Relaxed structures from a DFT study of an O vacancy in a stack of amorphous Al2O3 between TaN(001) electrodes

They can include metastable forms and reference structures, such as a clean host or a free molecule. Learned potentials proposed many of the starting structures, and made any amorphous part.

A periodic cell (Al74N65O110Ta65), relaxed in r2SCAN:
314
Lattice="11.2093 0 0 0 11.2093 0 0.1236 -0.2526 26.5632" pbc="T T T"
Ta 6.493 2.321 0.044
N 3.554 6.113 0.008
N 7.832 7.173 0.022
N 7.096 0.234 0.142
Ta 1.952 1.459 0.14
Ta 10.852 3.067 0.089
N 1.833 3.648 0.063
Ta 4.113 3.998 0.113
N 6.207 4.568 0.106
Ta 8.362 5.062 0.101
Ta 5.66 6.742 0.133
N 9.597 9.69 0.076
Ta 4.977 11.09 0.123
Ta 9.287 0.651 0.207
Ta 1.425 5.805 0.163
Ta 10.017 7.473 0.191
Ta 3.235 8.25 0.193
Ta 0.499 10.259 0.209
Ta 8.763 3.018 1.992
Ta 10.352 5.49 2.021
N 7.587 9.388 2.009
Ta 4.574 2.04 2.051
N 2.574 1.523 2.165
Ta 1.705 3.457 2.244
Ta 3.393 6.316 2.177
Ta 5.407 8.841 2.201
N 0.577 9.744 2.247
Ta 9.678 9.938 2.229
Ta 2.454 10.664 2.232
N 4.733 10.967 2.194
N 9.038 0.869 2.342
N 6.765 2.384 2.271
N 10.815 3.347 2.342
Ta 6.018 4.402 2.301
N 1.336 5.546 2.3
N 5.609 6.593 2.255
Ta 7.797 7.208 2.27
N 9.995 7.681 2.332
Ta 1.056 7.766 2.282
N 3.178 8.573 2.304
Ta 6.924 0.229 2.363
Ta 11.188 1.196 2.355
N 3.821 4.146 2.354
N 8.163 5.065 2.39
N 10.531 5.466 4.237
Ta 7.323 9.34 4.197
Ta 2.048 1.459 4.289
N 4.234 1.878 4.286
Ta 5.693 6.798 4.343
Ta 0.427 10.321 4.315
N 8.648 2.827 4.421
Ta 1.453 5.976 4.402
N 3.613 6.188 4.444
Ta 2.986 8.352 4.43
Ta 4.931 11.107 4.427
Ta 9.163 0.604 4.46
Ta 6.442 2.426 4.472
N 1.794 3.687 4.481
Ta 4.08 3.985 4.487
N 6.172 4.663 4.538
Ta 9.889 7.471 4.49
N 0.789 8.109 4.486
N 5.177 8.916 4.479
N 9.52 9.654 4.496
N 2.666 10.559 4.462
N 7.045 0.312 4.637
Ta 10.768 3.391 4.607
Ta 8.379 5.021 4.606
N 7.767 7.176 4.6
N 11.158 1.229 4.689
N 7.439 9.329 6.22
N 2.321 1.514 6.535
Ta 10.305 5.37 6.488
N 1.227 5.787 6.533
N 3.323 8.524 6.515
N 0.388 10.071 6.542
Ta 4.476 2.054 6.556
N 5.618 6.773 6.629
N 4.79 11.055 6.626
N 6.586 2.281 6.699
Ta 8.562 2.99 6.706
N 10.747 3.155 6.687
Ta 1.711 3.643 6.718
N 3.847 4.192 6.665
Ta 3.373 6.361 6.673
N 10.026 7.557 6.674
Ta 1.084 8.003 6.666
N 9.148 0.746 6.768
Ta 6.076 4.531 6.781
N 8.164 5.17 6.77
Ta 5.462 8.955 6.812
Ta 9.425 9.718 6.817
Ta 2.569 10.546 6.806
Ta 7.015 0.123 6.912
Ta 0.197 1.012 6.908
Ta 7.784 7.313 6.935
Ta 10.983 3.304 8.734
Ta 1.426 5.754 8.651
Ta 3.092 8.514 8.688
Ta 2.08 1.7 8.846
N 4.327 1.996 8.816
Ta 5.583 6.512 8.754
Ta 9.795 7.742 8.809
Ta 0.54 10.255 8.783
Ta 8.985 0.543 8.935
N 8.658 2.894 8.914
N 1.895 3.759 8.934
Ta 4.053 4.198 8.869
Ta 7.978 4.99 8.85
N 10.399 5.433 8.853
N 3.472 6.343 8.875
N 0.898 7.994 8.933
Ta 4.947 11.049 8.861
Ta 6.371 2.662 8.962
N 5.174 8.818 8.956
Ta 7.319 9.429 9.002
N 6.922 0.443 9.123
N 11.156 1.137 9.143
N 9.6 9.791 9.127
N 2.678 10.7 9.095
N 7.689 7.152 9.301
N 6.013 4.709 9.805
O 1.159 5.903 10.838
O 9.282 1.179 10.944
Al 8.835 2.957 10.865
O 10.711 3.361 10.85
O 8.639 4.855 10.885
Al 10.502 5.401 10.908
O 10.256 7.366 10.864
Al 0.917 7.913 10.877
O 2.921 8.516 10.936
O 1.746 1.679 10.993
O 3.752 4.424 10.981
O 0.849 9.905 11.026
Al 2.768 10.45 11.012
O 4.606 10.924 10.954
Al 11.126 1.482 11.091
Al 7.208 7.474 11.053
O 7.475 9.212 11.112
Al 5.357 3.691 11.477
Al 2.415 5.11 11.894
O 5.618 7.562 11.934
Al 5.346 0.696 12.227
Al 3.919 7.777 12.261
O 4.389 2.23 12.4
O 2.669 0.023 12.626
O 7.153 0.315 12.565
Al 2.556 1.965 12.585
O 8.624 3.104 12.649
O 7.981 6.875 12.575
Al 8.041 9.957 12.59
O 11.132 0.598 12.731
Al 8.494 4.985 12.748
O 10.204 5.634 12.7
O 0.616 7.986 12.689
O 9.703 9.382 12.744
O 6.215 4.55 12.778
Al 9.993 7.469 12.81
Al 0.18 9.985 12.754
O 1.915 3.794 12.937
O 2.834 6.529 12.868
Al 8.054 1.632 13.34
Al 6.526 7.529 13.501
O 3.402 8.832 13.612
O 4.96 0.075 13.947
Al 1.903 7.878 13.927
O 7.455 8.971 14.06
Al 3.355 10.52 14.066
O 1.733 1.757 14.298
Al 11.044 1.25 14.371
O 6.729 2.26 14.388
Al 6.596 4.015 14.36
O 1.024 9.646 14.421
O 9.115 0.756 14.464
O 8.128 4.907 14.509
O 5.296 7.141 14.543
Al 1.241 3.781 14.607
O 9.889 7.537 14.731
O 10.794 2.941 14.808
Al 5.66 1.111 15.181
Al 8.429 8.284 15.439
O 1.548 7.141 15.485
Al 11.032 6.523 15.737
O 2.853 11.025 15.691
Al 2.674 1.676 15.894
O 2.488 3.521 15.861
Al 8.579 0.158 16.02
O 11.249 0.437 15.974
O 4.462 2.098 15.985
O 6.053 4.641 15.972
Al 10.176 4.003 16.069
O 3.869 5.63 16.133
Al 5.443 6.468 16.094
Al 1.245 10.34 16.054
O 7.404 6.981 16.162
O 6.776 0.253 16.269
Al 7.885 5.222 16.284
Al 4.157 3.902 16.476
O 8.771 9.678 16.546
O 8.457 3.526 16.609
O 9.624 5.655 16.662
Al 2.486 6.33 16.801
O 9.256 1.104 17.36
O 1.806 1.48 17.473
Al 11.148 1.516 17.456
O 11.14 7.264 17.483
O 10.95 3.309 17.553
O 0.993 9.74 17.727
O 5.439 7.053 17.768
Al 8.185 2.4 17.89
O 2.9 7.667 17.891
Al 6.155 0.223 17.988
O 6.487 2.014 18.172
O 4.228 3.841 18.231
O 1.908 5.31 18.154
Al 9.682 6.509 18.296
Al 1.245 8.063 18.345
O 4.867 10.364 18.316
Al 8.695 9.651 18.379
O 8.54 7.916 18.505
O 7.989 5.583 18.571
Al 6.969 7.109 18.613
Al 0.532 4.389 18.699
O 7.472 10.805 19.018
O 11.17 1.068 19.233
Al 2.377 1.568 19.158
Al 4.331 7.531 19.193
Al 5.372 2.906 19.294
Al 0.513 10.536 19.319
O 4.141 1.538 19.423
O 10.102 9.791 19.35
O 8.791 2.901 19.492
O 1.711 3.25 19.522
Al 3.102 4.626 19.45
O 10.614 5.542 19.531
O 2.248 -0.18 19.633
Al 3.933 10.407 19.756
O 6.255 4.308 20.002
Al 7.969 4.449 19.959
O 4.053 5.993 20.044
O 1.094 7.736 20.049
O 6.135 7.852 19.961
O 3.49 8.752 20.293
Al 9.929 1.779 20.382
Al 7.39 0.075 20.875
O 6.365 1.768 20.925
O 4.047 3.586 20.866
O 9.166 0.38 21.078
O 1.619 5.137 21.106
Al 0.171 6.48 21.085
O 0.537 10.081 21.123
Al 5.1 5.044 21.239
Al 9.807 9.659 21.158
O 4.638 -0.157 21.259
O 2.343 1.632 21.337
Al 4.292 1.698 21.268
O 10.833 2.991 21.295
O 7.878 9.471 21.31
Al 1.443 3.29 21.355
Al 1.992 8.648 21.369
O 8.418 4.954 21.544
O 10.177 7.826 21.493
Al 6.744 8.038 21.664
Al 1.608 0.107 21.888
O 5.924 6.407 22.048
Al 9.664 3.953 22.357
O 10.799 5.347 22.622
O 1.49 7.364 22.577
O 2.592 10.03 22.616
O 6.86 0.089 22.726
O 8.512 2.608 22.717
O 5.395 8.732 22.743
Al 6.63 2.314 22.751
Al 5.216 10.488 22.831
O 6.118 4.139 22.882
Al 1.96 5.394 22.92
O 7.948 7.286 22.886
O 0.417 0.812 22.982
O 4.799 1.87 22.957
Al 7.385 5.583 23.02
O 1.74 3.55 23.09
O 3.749 5.635 23.064
Al 9.532 7.899 23.136
O 9.779 9.745 23.115
Al 4.689 7.224 23.469
Al 8.178 10.521 23.607
Al 0.986 2.211 23.998
Al 4.86 4.584 24.164
Al 10.858 10.93 24.157
O 8.704 4.915 24.254
O 10.629 3.072 24.38
Al 10.579 5.353 24.435
O 4.492 10.879 24.42
O 9.169 0.505 24.496
Al 8.778 2.335 24.478
O 10.472 7.269 24.498
Al 1.206 7.687 24.454
O 3.208 8.134 24.517
Al 2.819 9.995 24.475
O 2.432 1.296 24.566
Al 4.168 1.66 24.559
O 6.921 2.116 24.569
O 1.316 5.799 24.571
O 5.716 6.225 24.592
O 7.576 9.295 24.621
O 0.923 9.61 24.571
N 0.144 0.717 25.762
N 10.639 5.047 26.313
N 4.374 1.601 26.434
N 8.789 2.571 26.372
N 1.146 7.743 26.507
N 5.386 8.662 26.509
Ta 7.481 8.969 26.498
N 2.829 10.267 26.473

A periodic cell (Al74N65O111Ta65), relaxed in r2SCAN:
315
Lattice="11.2093 0 0 0 11.2093 0 0.1236 -0.2526 26.5632" pbc="T T T"
Ta 6.515 2.268 0.04
N 6.244 4.511 0.033
N 9.612 9.646 0.029
N 7.11 0.191 0.114
Ta 1.956 1.441 0.128
Ta 10.858 3.043 0.07
N 1.842 3.624 0.073
Ta 4.103 4.021 0.107
Ta 8.349 5.051 0.052
Ta 5.807 6.686 0.103
Ta 4.985 11.045 0.104
Ta 9.291 0.604 0.171
Ta 1.434 5.782 0.163
Ta 10.049 7.465 0.159
Ta 3.209 8.197 0.166
Ta 0.511 10.237 0.182
Ta 8.798 2.931 1.971
Ta 10.37 5.434 2
N 7.602 9.271 1.976
Ta 4.58 2.026 2.057
Ta 7.81 7.086 2.1
N 2.578 1.491 2.152
N 6.771 2.338 2.242
Ta 1.731 3.448 2.235
Ta 6.012 4.38 2.221
Ta 3.394 6.269 2.161
N 5.611 6.576 2.245
Ta 1.053 7.731 2.236
N 3.187 8.541 2.239
Ta 5.419 8.805 2.199
N 0.565 9.708 2.218
Ta 9.666 9.886 2.179
Ta 2.444 10.637 2.211
N 4.724 10.944 2.157
Ta 6.941 0.151 2.338
N 9.046 0.796 2.312
Ta 11.203 1.161 2.337
N 10.848 3.302 2.342
N 1.335 5.524 2.341
N 9.987 7.604 2.333
N 3.824 4.109 2.392
N 8.192 4.972 2.352
N 10.498 5.404 4.246
Ta 7.3 9.334 4.163
Ta 2.075 1.45 4.274
N 4.302 1.848 4.328
N 8.655 2.757 4.297
Ta 5.713 6.85 4.332
Ta 2.965 8.315 4.335
Ta 0.414 10.303 4.287
Ta 4.927 11.042 4.326
Ta 6.489 2.422 4.426
N 6.165 4.654 4.412
N 3.615 6.176 4.403
N 7.829 7.126 4.388
N 9.506 9.609 4.449
N 2.654 10.534 4.434
Ta 9.196 0.583 4.47
N 1.787 3.648 4.54
Ta 4.068 3.967 4.548
Ta 1.427 5.921 4.465
Ta 9.974 7.434 4.537
N 0.808 8.105 4.452
N 5.136 8.919 4.477
N 7.037 0.279 4.592
Ta 10.737 3.343 4.583
Ta 8.352 4.941 4.583
N 11.208 1.213 4.678
N 7.378 9.249 6.235
N 2.333 1.457 6.518
Ta 8.63 2.934 6.54
Ta 10.291 5.39 6.518
N 5.602 6.658 6.505
N 3.242 8.507 6.463
N 0.417 10.062 6.531
N 9.18 0.74 6.641
Ta 4.42 2.083 6.621
N 6.604 2.185 6.555
Ta 6.063 4.396 6.64
N 1.227 5.663 6.58
Ta 3.314 6.367 6.585
Ta 1.044 7.928 6.639
N 4.796 11.061 6.606
N 10.815 3.204 6.682
N 3.859 4.26 6.656
Ta 7.828 7.218 6.682
N 10.054 7.594 6.728
Ta 9.417 9.722 6.739
Ta 7.02 0.086 6.83
Ta 1.784 3.562 6.838
N 8.131 5.031 6.785
Ta 5.357 8.9 6.764
Ta 2.577 10.522 6.821
Ta 0.207 1.042 6.897
Ta 5.741 6.866 8.606
Ta 6.436 2.479 8.697
Ta 1.436 5.839 8.669
Ta 3.066 8.553 8.679
Ta 8.999 0.584 8.767
Ta 10.953 3.291 8.763
Ta 3.856 4.197 8.783
N 6.023 4.659 8.841
Ta 8.089 5.301 8.836
N 3.552 6.376 8.766
Ta 9.671 7.645 8.826
Ta 0.536 10.276 8.76
Ta 2.144 1.707 8.863
N 4.325 2.017 8.879
N 8.648 2.877 8.856
N 10.384 5.434 8.885
N 0.894 8.015 8.945
Ta 7.351 9.381 8.88
Ta 4.942 11.018 8.853
N 5.179 8.903 9.027
N 9.608 9.764 9.003
N 6.946 0.35 9.057
N 1.776 3.794 9.109
N 2.684 10.735 9.11
N 11.152 1.149 9.163
N 7.538 7.221 9.674
O 6.654 2.682 10.775
Al 8.575 2.945 10.847
O 9.203 0.932 10.949
O 10.578 3.266 10.857
O 8.564 4.861 10.861
O 1.151 5.932 10.867
O 10.214 7.389 10.864
Al 0.841 7.948 10.885
O 1.745 1.635 11.022
O 3.932 4.508 10.951
Al 10.445 5.412 10.954
O 2.904 8.596 10.954
O 7.484 9.566 10.983
O 0.816 9.951 11.039
Al 2.741 10.521 11.018
O 4.613 10.974 10.969
Al 11.097 1.482 11.099
Al 7.184 7.877 11.289
Al 5.342 3.586 11.597
Al 2.494 5.154 11.848
Al 8.461 10.713 11.872
O 5.613 7.843 12.151
Al 5.365 0.65 12.3
Al 3.885 7.895 12.264
O 4.407 2.212 12.365
O 7.164 0.55 12.619
Al 2.556 1.953 12.603
O 8.645 3.116 12.649
O 6.336 4.599 12.628
O 2.694 0.01 12.675
O 10.1 5.675 12.713
O 7.987 7.082 12.665
O 0.543 8.027 12.709
O 9.62 9.555 12.664
O 11.093 0.639 12.758
Al 8.396 4.974 12.754
O 2.857 6.587 12.839
Al 0.149 10.01 12.775
O 2.019 3.823 12.9
Al 9.859 7.535 12.854
Al 7.917 1.876 13.572
Al 6.519 7.531 13.676
O 3.437 8.812 13.748
Al 1.853 7.92 13.947
O 4.961 0.151 14.021
Al 3.388 10.533 14.129
O 1.745 1.805 14.293
Al 10.968 1.318 14.385
O 6.527 2.554 14.43
Al 6.345 4.475 14.376
O 0.99 9.655 14.43
O 8.042 4.995 14.548
O 5.641 6.306 14.475
O 9.063 0.941 14.56
Al 1.298 3.792 14.575
O 7.136 8.838 14.567
O 10.83 3.024 14.768
O 9.828 7.601 14.791
Al 5.648 1.249 15.236
O 1.533 7.162 15.496
Al 8.353 8.25 15.623
O 2.812 11.041 15.712
Al 11.004 6.569 15.754
Al 2.643 1.687 15.928
O 2.487 3.538 15.883
O 11.23 0.48 15.964
Al 8.574 0.16 16.055
O 4.409 2.085 16.115
Al 10.233 4.027 16.082
Al 1.205 10.363 16.061
O 6.054 4.562 16.222
O 3.854 5.636 16.162
Al 5.476 6.348 16.233
O 6.789 0.358 16.281
Al 7.895 5.136 16.374
O 7.381 6.906 16.463
O 8.532 3.476 16.605
Al 4.141 3.894 16.57
O 8.78 9.702 16.636
O 9.636 5.648 16.689
Al 2.465 6.343 16.826
O 9.264 1.075 17.429
O 1.781 1.477 17.499
Al 11.129 1.511 17.496
O 11.132 7.278 17.505
O 10.976 3.305 17.559
O 0.963 9.766 17.737
O 5.375 7.066 17.823
Al 8.204 2.398 17.916
O 2.88 7.689 17.903
Al 6.157 0.26 18
O 6.499 2.043 18.21
O 1.909 5.319 18.185
O 4.193 3.861 18.311
Al 9.691 6.501 18.339
O 4.87 10.393 18.304
Al 1.234 8.086 18.355
Al 8.696 9.667 18.441
Al 6.994 7.109 18.542
O 8.026 5.563 18.618
O 8.58 7.925 18.576
Al 0.541 4.383 18.709
O 7.452 10.813 19.067
Al 2.378 1.579 19.174
Al 4.333 7.539 19.235
O 11.176 1.08 19.279
Al 5.375 2.921 19.332
Al 0.519 10.553 19.342
O 4.139 1.548 19.439
O 10.108 9.818 19.397
O 8.799 2.904 19.523
O 1.701 3.248 19.548
Al 3.076 4.654 19.525
O 2.253 -0.172 19.646
O 10.642 5.534 19.554
Al 3.947 10.429 19.75
O 6.194 7.857 19.949
O 6.251 4.328 20.026
Al 7.967 4.447 20.002
O 4.045 6.016 20.101
O 1.115 7.734 20.057
O 3.51 8.774 20.303
Al 9.929 1.787 20.425
Al 7.377 0.121 20.887
O 6.352 1.799 20.927
O 4.043 3.593 20.909
O 9.162 0.39 21.125
O 1.65 5.127 21.115
Al 0.195 6.467 21.084
O 0.567 10.064 21.139
Al 9.851 9.645 21.185
O 4.645 -0.143 21.26
Al 4.284 1.711 21.284
O 10.833 2.993 21.338
Al 5.105 5.047 21.267
O 2.35 1.633 21.354
Al 1.436 3.279 21.376
Al 2.013 8.645 21.373
O 7.896 9.511 21.43
O 10.189 7.804 21.473
O 8.42 4.954 21.58
Al 6.763 8.034 21.66
Al 1.635 0.099 21.892
O 5.93 6.418 22.052
Al 9.657 3.955 22.402
O 10.82 5.347 22.624
O 1.51 7.357 22.575
O 2.624 10.027 22.621
O 6.839 0.138 22.723
O 8.502 2.599 22.721
O 5.41 8.737 22.737
Al 6.623 2.301 22.762
Al 5.216 10.493 22.829
O 6.123 4.133 22.892
Al 1.988 5.38 22.928
O 7.965 7.283 22.889
O 0.432 0.793 22.977
O 4.791 1.871 22.971
O 1.749 3.542 23.107
O 3.771 5.628 23.078
Al 7.377 5.59 23.05
Al 9.565 7.853 23.119
O 9.836 9.697 23.113
Al 4.724 7.217 23.458
Al 8.194 10.469 23.462
Al 0.99 2.19 23.996
Al 10.864 10.906 24.143
Al 4.879 4.577 24.175
O 8.73 4.913 24.251
O 9.165 0.455 24.445
O 10.628 3.046 24.365
Al 10.613 5.343 24.432
Al 1.228 7.676 24.438
O 4.509 10.867 24.433
Al 8.779 2.27 24.462
O 10.509 7.254 24.487
O 3.236 8.121 24.506
Al 2.838 9.983 24.472
O 2.443 1.286 24.569
Al 4.174 1.672 24.574
O 6.914 2.091 24.576
O 1.342 5.788 24.573
O 5.783 6.206 24.557
O 7.566 9.319 24.568
O 0.948 9.598 24.559
N 0.149 0.701 25.742
N 10.653 5.023 26.301
N 4.395 1.595 26.445
N 8.798 2.546 26.351
N 8.054 6.931 26.418
Ta 7.504 8.97 26.423
N 1.161 7.742 26.481
N 5.402 8.594 26.518
N 2.843 10.248 26.465
N 3.738 5.868 26.553
